Relaxed structures: F-43m ZnS(100) on Pnma SrCO3(100)

6 cells of ZnS(100) on 2 of SrCO3(100), with [010] along [010]; the film is strained by +4.4% and −4.9% in the plane and +0.7% along its normal. The learned potential PET-MAD placed the film on the substrate, for up to three pairs of terminations. DFT then relaxed up to 6 Å on each side of the interface, with the rest of the substrate held and the rest of the film rigid, and the same atoms of each slab alone.

The interface (28 C, 84 O, 42 S, 28 Sr and 42 Zn atoms), relaxed in r2SCAN+rVV10:
224
Lattice="5.1074 0 0 0 16.8135 0 0 0 51.84" pbc="T T F"
O 1.284 0.847 6.628
C 1.281 2.13 6.631
O 1.284 9.254 6.628
C 1.281 10.537 6.631
O 0.17 2.785 6.67
O 2.39 2.788 6.696
O 0.17 11.192 6.67
O 2.39 11.195 6.696
Sr 3.832 0.879 7.471
Sr 3.832 9.286 7.471
Sr 1.275 4.828 7.642
Sr 1.275 13.234 7.642
O 2.715 6.925 8.34
O 4.944 6.925 8.346
O 2.715 15.332 8.34
O 4.944 15.332 8.346
O 3.829 4.999 8.428
C 3.829 6.287 8.394
O 3.829 13.406 8.428
C 3.829 14.694 8.394
O 0.165 1.539 9.548
O 0.165 9.946 9.548
O 2.392 1.537 9.556
C 1.279 2.176 9.564
O 2.392 9.944 9.556
C 1.279 10.582 9.564
O 1.28 3.463 9.667
O 1.28 11.87 9.667
Sr 1.278 7.726 10.386
Sr 1.278 16.133 10.386
Sr 3.831 3.511 10.533
Sr 3.831 11.918 10.533
O 3.831 7.677 11.329
O 3.831 16.083 11.329
O 2.716 5.749 11.398
O 4.945 5.747 11.401
C 3.831 6.395 11.398
O 2.716 14.155 11.398
O 4.945 14.154 11.401
C 3.831 14.802 11.398
O 1.277 0.739 12.54
C 1.277 2.027 12.478
O 0.158 2.678 12.479
O 2.395 2.678 12.479
O 1.277 9.145 12.54
C 1.277 10.434 12.478
O 0.158 11.084 12.479
O 2.395 11.084 12.479
Sr 1.277 4.907 13.391
Sr 1.277 13.314 13.391
Sr 3.831 0.703 13.472
Sr 3.831 9.11 13.472
O 3.831 4.942 14.323
O 3.831 13.349 14.323
C 3.831 6.231 14.385
O 2.712 6.881 14.384
O 4.949 6.881 14.384
C 3.831 14.638 14.385
O 2.712 15.288 14.384
O 4.949 15.288 14.384
O 0.158 1.526 15.436
O 2.395 1.526 15.436
C 1.277 2.176 15.435
O 0.158 9.933 15.436
O 2.395 9.933 15.436
C 1.277 10.583 15.435
O 1.277 3.465 15.497
O 1.277 11.872 15.497
Sr 1.277 7.703 16.348
Sr 1.277 16.11 16.348
Sr 3.831 3.5 16.429
Sr 3.831 11.907 16.429
O 2.712 5.729 17.341
O 4.949 5.729 17.341
C 3.831 6.379 17.342
O 3.831 7.668 17.28
O 2.712 14.136 17.341
O 4.949 14.136 17.341
C 3.831 14.786 17.342
O 3.831 16.075 17.28
C 1.277 2.027 18.392
O 0.158 2.678 18.393
O 2.395 2.678 18.393
C 1.277 10.434 18.392
O 0.158 11.084 18.393
O 2.395 11.084 18.393
O 1.277 0.739 18.454
O 1.277 9.145 18.454
Sr 1.277 4.907 19.305
Sr 1.277 13.314 19.305
Sr 3.831 0.703 19.386
Sr 3.831 9.11 19.386
O 3.831 4.942 20.237
O 3.831 13.349 20.237
C 3.831 6.231 20.299
O 2.712 6.881 20.298
O 4.949 6.881 20.298
C 3.831 14.638 20.299
O 2.712 15.288 20.298
O 4.949 15.288 20.298
O 0.163 1.532 21.363
O 2.392 1.529 21.364
C 1.279 2.178 21.364
O 1.28 3.462 21.428
O 0.161 9.949 21.373
O 2.39 9.95 21.377
C 1.275 10.597 21.378
O 1.276 11.88 21.451
Sr 1.27 16.105 22.246
Sr 3.834 3.522 22.349
Sr 1.287 7.734 22.281
Sr 3.825 11.896 22.385
O 4.953 5.757 23.122
O 3.817 16.054 23.103
O 2.725 5.777 23.172
C 3.848 6.411 23.19
O 3.853 7.701 23.213
O 2.7 14.127 23.24
O 4.925 14.118 23.178
C 3.813 14.771 23.196
C 1.28 2.017 24.327
O 0.169 2.666 24.329
O 2.398 2.656 24.335
O 1.275 0.733 24.382
C 1.32 10.462 24.439
O 0.191 11.092 24.422
O 1.332 9.176 24.481
O 2.426 11.12 24.475
Sr 3.837 0.647 25.187
Sr 1.3 4.91 25.151
Sr 1.182 13.422 25.236
Sr 3.915 9.075 25.377
O 3.85 4.915 25.74
O 4.838 15.297 25.835
C 3.905 6.16 25.949
O 4.984 6.836 25.911
C 3.719 14.733 26.048
O 2.623 15.367 25.968
O 2.774 6.833 26.157
O 3.709 13.428 26.281
Zn 2.967 12.812 28.041
Zn 2.532 6.969 28.155
S 1.128 3.032 28.642
S 4.056 11.02 28.604
S 1.242 14.044 28.632
S 4.043 16.771 28.636
Zn 2.566 1.479 28.651
S 1.157 8.561 28.671
S 4.014 5.527 28.875
Zn 2.591 9.833 30.001
Zn 0.123 12.543 30.022
Zn 2.6 15.371 29.993
Zn 0.036 1.462 30.107
Zn 2.558 4.301 30.125
Zn 0.037 7.099 30.135
S 1.353 0.018 31.382
S 3.834 2.819 31.445
S 1.367 11.224 31.434
S 3.905 14.009 31.37
S 1.307 5.665 31.492
S 3.845 8.478 31.453
Zn 2.584 1.41 32.8
Zn 0.036 4.238 32.788
Zn 2.616 7.056 32.795
Zn 0.054 9.848 32.775
Zn 2.618 12.65 32.767
Zn 0.035 15.424 32.753
S 3.878 0.033 34.131
S 1.324 2.835 34.131
S 3.878 5.637 34.131
S 1.324 8.439 34.131
S 3.878 11.242 34.131
S 1.324 14.044 34.131
Zn 0.048 1.434 35.483
Zn 2.601 4.236 35.483
Zn 0.048 7.038 35.483
Zn 2.601 9.84 35.483
Zn 0.048 12.643 35.483
Zn 2.601 15.445 35.483
S 1.324 0.033 36.835
S 3.878 2.835 36.835
S 1.324 5.637 36.835
S 3.878 8.439 36.835
S 1.324 11.242 36.835
S 3.878 14.044 36.835
Zn 2.601 1.434 38.187
Zn 0.048 4.236 38.187
Zn 2.601 7.038 38.187
Zn 0.048 9.84 38.187
Zn 2.601 12.643 38.187
Zn 0.048 15.445 38.187
S 3.878 0.033 39.539
S 1.324 2.835 39.539
S 3.878 5.637 39.539
S 1.324 8.439 39.539
S 3.878 11.242 39.539
S 1.324 14.044 39.539
Zn 0.045 1.435 40.892
Zn 2.598 4.238 40.869
Zn 0.045 7.039 40.892
Zn 2.598 9.842 40.869
Zn 0.045 12.644 40.892
Zn 2.598 15.447 40.869
S 1.342 0.028 42.237
S 3.853 2.839 42.237
S 1.342 5.633 42.237
S 3.853 8.444 42.237
S 1.342 11.237 42.237
S 3.853 14.048 42.237
Zn 2.595 1.435 43.626
Zn 0.04 4.239 43.567
Zn 2.595 7.04 43.626
Zn 0.04 9.843 43.567
Zn 2.595 12.644 43.626
Zn 0.04 15.448 43.567
S 4.043 0.17 44.993
S 1.154 2.707 44.991
S 4.043 5.774 44.993
S 1.154 8.312 44.991
S 4.043 11.379 44.993
S 1.154 13.916 44.991
Zn 2.601 4.239 45.203
Zn 2.601 9.844 45.203
Zn 2.601 15.448 45.203

The strained slab of F-43m ZnS(100) alone (42 S and 42 Zn atoms), relaxed in r2SCAN+rVV10:
84
Lattice="5.1074 0 0 0 16.8135 0 0 0 30.24" pbc="T T F"
Zn 2.593 1.448 6.753
Zn 2.596 7.054 6.751
Zn 2.593 12.657 6.752
S 1.151 2.984 6.963
S 4.043 5.52 6.958
S 1.152 8.588 6.961
S 4.042 11.124 6.958
S 1.15 14.192 6.961
S 4.042 16.729 6.96
Zn 2.601 4.249 8.324
Zn 2.601 9.852 8.324
Zn 2.601 15.456 8.324
Zn 0.044 1.447 8.385
Zn 0.044 7.052 8.385
Zn 0.044 12.655 8.385
S 1.344 0.048 9.719
S 3.855 2.848 9.72
S 1.343 5.653 9.719
S 3.855 8.453 9.721
S 1.344 11.257 9.719
S 3.856 14.057 9.721
Zn 2.6 1.447 11.079
Zn 0.047 4.25 11.057
Zn 2.599 7.051 11.079
Zn 0.047 9.854 11.057
Zn 2.6 12.656 11.079
Zn 0.047 15.459 11.057
S 3.876 0.046 12.417
S 1.322 2.848 12.417
S 3.876 5.65 12.417
S 1.322 8.453 12.417
S 3.876 11.255 12.417
S 1.322 14.057 12.417
Zn 0.045 1.447 13.769
Zn 2.599 4.249 13.769
Zn 0.045 7.051 13.769
Zn 2.599 9.854 13.769
Zn 0.045 12.656 13.769
Zn 2.599 15.458 13.769
S 1.322 0.046 15.121
S 3.876 2.848 15.121
S 1.322 5.65 15.121
S 3.876 8.453 15.121
S 1.322 11.255 15.121
S 3.876 14.057 15.121
Zn 2.599 1.447 16.473
Zn 0.045 4.249 16.473
Zn 2.599 7.051 16.473
Zn 0.045 9.854 16.473
Zn 2.599 12.656 16.473
Zn 0.045 15.458 16.473
S 3.876 0.046 17.825
S 1.322 2.848 17.825
S 3.876 5.65 17.825
S 1.322 8.453 17.825
S 3.876 11.255 17.825
S 1.322 14.057 17.825
Zn 0.043 1.448 19.178
Zn 2.596 4.251 19.155
Zn 0.043 7.052 19.178
Zn 2.596 9.856 19.155
Zn 0.043 12.657 19.178
Zn 2.596 15.46 19.155
S 1.34 0.042 20.524
S 3.851 2.852 20.523
S 1.34 5.646 20.524
S 3.851 8.457 20.523
S 1.34 11.251 20.524
S 3.851 14.061 20.523
Zn 2.593 1.449 21.912
Zn 0.038 4.252 21.853
Zn 2.593 7.053 21.912
Zn 0.038 9.857 21.853
Zn 2.593 12.658 21.912
Zn 0.038 15.461 21.853
S 4.04 0.183 23.279
S 1.152 2.72 23.277
S 4.04 5.787 23.279
S 1.152 8.325 23.277
S 4.04 11.392 23.279
S 1.152 13.929 23.277
Zn 2.599 4.253 23.489
Zn 2.599 9.857 23.489
Zn 2.599 15.462 23.489

The interface (28 C, 84 O, 42 S, 28 Sr and 42 Zn atoms), relaxed in r2SCAN+rVV10:
224
Lattice="5.1074 0 0 0 16.8135 0 0 0 53.76" pbc="T T F"
O 1.284 0.847 6.9
C 1.281 2.13 6.903
O 0.17 2.785 6.941
O 1.284 9.254 6.9
C 1.281 10.537 6.903
O 0.17 11.192 6.941
O 2.39 2.788 6.968
O 2.39 11.195 6.968
Sr 3.832 0.879 7.742
Sr 3.832 9.286 7.742
Sr 1.275 4.828 7.914
Sr 1.275 13.234 7.914
O 2.715 6.925 8.612
O 4.944 6.925 8.617
O 2.715 15.332 8.612
O 4.944 15.332 8.617
O 3.829 4.999 8.7
C 3.829 6.287 8.665
O 3.829 13.406 8.7
C 3.829 14.694 8.665
O 0.165 1.539 9.819
O 2.392 1.537 9.828
C 1.279 2.176 9.835
O 0.165 9.946 9.819
O 2.392 9.944 9.828
C 1.279 10.582 9.835
O 1.28 3.463 9.938
O 1.28 11.87 9.938
Sr 1.278 7.726 10.657
Sr 1.278 16.133 10.657
Sr 3.831 3.511 10.805
Sr 3.831 11.918 10.805
O 3.831 7.677 11.6
O 3.831 16.083 11.6
O 2.716 5.749 11.67
O 4.945 5.747 11.673
C 3.831 6.395 11.669
O 2.716 14.155 11.67
O 4.945 14.154 11.673
C 3.831 14.802 11.669
C 1.277 2.027 12.749
C 1.277 10.434 12.749
O 1.277 0.739 12.812
O 0.158 2.678 12.751
O 2.395 2.678 12.751
O 1.277 9.145 12.812
O 0.158 11.084 12.751
O 2.395 11.084 12.751
Sr 3.831 0.703 13.743
Sr 1.277 4.907 13.662
Sr 3.831 9.11 13.743
Sr 1.277 13.314 13.662
O 3.831 4.942 14.594
O 3.831 13.349 14.594
C 3.831 6.231 14.656
O 2.712 6.881 14.655
O 4.949 6.881 14.655
C 3.831 14.638 14.656
O 2.712 15.288 14.655
O 4.949 15.288 14.655
O 0.158 1.526 15.708
O 2.395 1.526 15.708
C 1.277 2.176 15.707
O 0.158 9.933 15.708
O 2.395 9.933 15.708
C 1.277 10.583 15.707
O 1.277 3.465 15.769
O 1.277 11.872 15.769
Sr 1.277 7.703 16.619
Sr 1.277 16.11 16.619
Sr 3.831 3.5 16.701
Sr 3.831 11.907 16.701
O 2.712 5.729 17.612
O 4.949 5.729 17.612
C 3.831 6.379 17.613
O 3.831 7.668 17.551
O 2.712 14.136 17.612
O 4.949 14.136 17.612
C 3.831 14.786 17.613
O 3.831 16.075 17.551
O 1.277 0.739 18.726
C 1.277 2.027 18.664
O 0.158 2.678 18.665
O 2.395 2.678 18.665
O 1.277 9.145 18.726
C 1.277 10.434 18.664
O 0.158 11.084 18.665
O 2.395 11.084 18.665
Sr 1.277 4.907 19.577
Sr 1.277 13.314 19.577
Sr 3.831 0.703 19.658
Sr 3.831 9.11 19.658
O 3.831 4.942 20.508
O 3.831 13.349 20.508
C 3.831 6.231 20.571
O 2.712 6.881 20.569
O 4.949 6.881 20.569
C 3.831 14.638 20.571
O 2.712 15.288 20.569
O 4.949 15.288 20.569
O 0.168 1.55 21.604
O 2.4 1.551 21.601
C 1.284 2.195 21.61
O 0.156 9.947 21.644
O 2.386 9.944 21.627
C 1.273 10.593 21.645
O 1.284 3.478 21.684
O 1.275 11.876 21.726
Sr 1.268 7.721 22.518
Sr 1.279 16.153 22.541
Sr 3.845 3.532 22.617
Sr 3.825 11.914 22.646
O 4.936 14.16 23.448
O 2.698 5.774 23.463
O 4.931 5.784 23.483
C 3.811 6.409 23.534
O 2.714 14.173 23.49
C 3.833 14.818 23.547
O 3.806 7.704 23.578
O 3.835 16.099 23.606
O 1.327 0.917 24.46
C 1.341 2.188 24.56
O 0.221 2.842 24.618
O 2.454 2.832 24.637
O 2.391 11.018 24.636
O 1.243 9.11 24.704
C 1.262 10.401 24.668
O 0.151 11.053 24.709
Sr 1.274 13.423 25.39
Sr 3.978 0.907 25.643
Sr 1.262 5.043 25.563
Sr 3.812 8.996 25.648
O 3.764 5.774 26.119
O 3.733 14.035 26.324
O 0.233 15.571 26.326
C 4.354 14.982 26.89
C 3.798 4.972 27.117
O 2.739 4.341 27.472
S 1.38 1.421 27.577
S 1.281 7.748 27.562
O 4.914 4.744 27.727
S 1.805 12.32 27.945
O 3.979 15.42 28.087
Zn 2.388 2.928 28.921
Zn 0.175 0.134 28.988
Zn 0.482 6.074 29.012
Zn 2.682 14.152 29.009
Zn 2.371 8.408 29.372
Zn 0.417 11.774 29.512
S 3.942 1.656 30.279
S 1.442 4.483 30.417
S 4.003 7.213 30.415
S 1.446 15.597 30.393
S 1.399 10.018 30.637
S 3.969 12.916 30.607
Zn 2.704 0.294 31.7
Zn 0.107 3.014 31.695
Zn 2.744 5.771 31.813
Zn 0.091 8.577 31.897
Zn 2.733 11.462 31.911
Zn 0.183 14.348 31.871
S 1.413 1.654 33.113
S 4.016 4.413 33.159
S 1.458 7.209 33.162
S 3.985 10.033 33.206
S 1.417 12.866 33.195
S 3.944 15.707 33.156
Zn 0.151 0.241 34.517
Zn 2.705 3.043 34.517
Zn 0.151 5.846 34.517
Zn 2.705 8.648 34.517
Zn 0.151 11.45 34.517
Zn 2.705 14.252 34.517
S 3.982 1.642 35.868
S 1.428 4.444 35.868
S 3.982 7.247 35.868
S 1.428 10.049 35.868
S 3.982 12.851 35.868
S 1.428 15.653 35.868
Zn 2.705 0.241 37.22
Zn 0.151 3.043 37.22
Zn 2.705 5.846 37.22
Zn 0.151 8.648 37.22
Zn 2.705 11.45 37.22
Zn 0.151 14.252 37.22
S 1.428 1.642 38.572
S 3.982 4.444 38.572
S 1.428 7.247 38.572
S 3.982 10.049 38.572
S 1.428 12.851 38.572
S 3.982 15.653 38.572
Zn 0.151 0.241 39.924
Zn 2.705 3.043 39.924
Zn 0.151 5.846 39.924
Zn 2.705 8.648 39.924
Zn 0.151 11.45 39.924
Zn 2.705 14.252 39.924
S 3.981 1.641 41.26
S 1.426 4.443 41.285
S 3.981 7.246 41.26
S 1.426 10.047 41.285
S 3.981 12.85 41.26
S 1.426 15.652 41.285
Zn 2.709 0.267 42.623
Zn 0.137 3.018 42.625
Zn 2.709 5.871 42.623
Zn 0.137 8.623 42.625
Zn 2.709 11.476 42.623
Zn 0.137 14.227 42.625
S 3.978 4.446 43.949
S 3.978 10.051 43.949
S 3.978 15.655 43.949
S 1.427 1.644 44.021
S 1.427 7.249 44.021
S 1.427 12.853 44.021
Zn 2.386 3.369 45.258
Zn 0.464 5.531 45.254
Zn 2.386 8.973 45.258
Zn 0.464 11.136 45.254
Zn 2.386 14.578 45.258
Zn 0.464 16.74 45.254
S 1.414 4.442 46.867
S 1.414 10.046 46.867
S 1.414 15.651 46.867

The strained slab of F-43m ZnS(100) alone (42 S and 42 Zn atoms), relaxed in r2SCAN+rVV10:
84
Lattice="5.1074 0 0 0 16.8135 0 0 0 33.6" pbc="T T F"
S 1.404 1.715 7.136
S 1.404 7.319 7.136
S 1.404 12.924 7.136
Zn 0.453 0.637 8.76
Zn 2.366 2.78 8.761
Zn 0.453 6.242 8.76
Zn 2.366 8.385 8.761
Zn 0.453 11.847 8.76
Zn 2.366 13.989 8.761
S 1.409 4.513 9.998
S 1.409 10.117 9.998
S 1.409 15.722 9.998
S 3.962 1.709 10.078
S 3.962 7.314 10.078
S 3.962 12.918 10.078
Zn 2.693 0.281 11.4
Zn 0.123 3.14 11.399
Zn 2.693 5.886 11.4
Zn 0.123 8.744 11.399
Zn 2.693 11.49 11.4
Zn 0.123 14.349 11.399
S 1.408 1.71 12.736
S 1.408 7.315 12.736
S 1.408 12.919 12.736
S 3.962 4.512 12.758
S 3.962 10.117 12.758
S 3.962 15.721 12.758
Zn 0.132 0.309 14.095
Zn 2.685 3.111 14.095
Zn 0.132 5.913 14.095
Zn 2.685 8.716 14.095
Zn 0.132 11.518 14.095
Zn 2.685 14.32 14.095
S 3.962 1.71 15.447
S 1.408 4.512 15.447
S 3.962 7.315 15.447
S 1.408 10.117 15.447
S 3.962 12.919 15.447
S 1.408 15.721 15.447
Zn 2.685 0.309 16.799
Zn 0.132 3.111 16.799
Zn 2.685 5.913 16.799
Zn 0.132 8.716 16.799
Zn 2.685 11.518 16.799
Zn 0.132 14.32 16.799
S 1.408 1.71 18.151
S 3.962 4.512 18.151
S 1.408 7.315 18.151
S 3.962 10.117 18.151
S 1.408 12.919 18.151
S 3.962 15.721 18.151
Zn 0.132 0.309 19.503
Zn 2.685 3.111 19.503
Zn 0.132 5.913 19.503
Zn 2.685 8.716 19.503
Zn 0.132 11.518 19.503
Zn 2.685 14.32 19.503
S 3.961 1.709 20.839
S 3.961 7.314 20.839
S 3.961 12.918 20.839
S 1.407 4.511 20.864
S 1.407 10.115 20.864
S 1.407 15.72 20.864
Zn 2.689 0.335 22.202
Zn 0.117 3.086 22.204
Zn 2.689 5.939 22.202
Zn 0.117 8.691 22.204
Zn 2.689 11.544 22.202
Zn 0.117 14.295 22.204
S 3.958 4.514 23.528
S 3.958 10.119 23.528
S 3.958 15.723 23.528
S 1.407 1.712 23.6
S 1.407 7.317 23.6
S 1.407 12.921 23.6
Zn 2.366 3.437 24.837
Zn 0.444 5.599 24.833
Zn 2.366 9.041 24.837
Zn 0.444 11.204 24.833
Zn 2.366 14.646 24.837
Zn 0.444 16.808 24.833
S 1.394 4.51 26.446
S 1.394 10.114 26.446
S 1.394 15.719 26.446
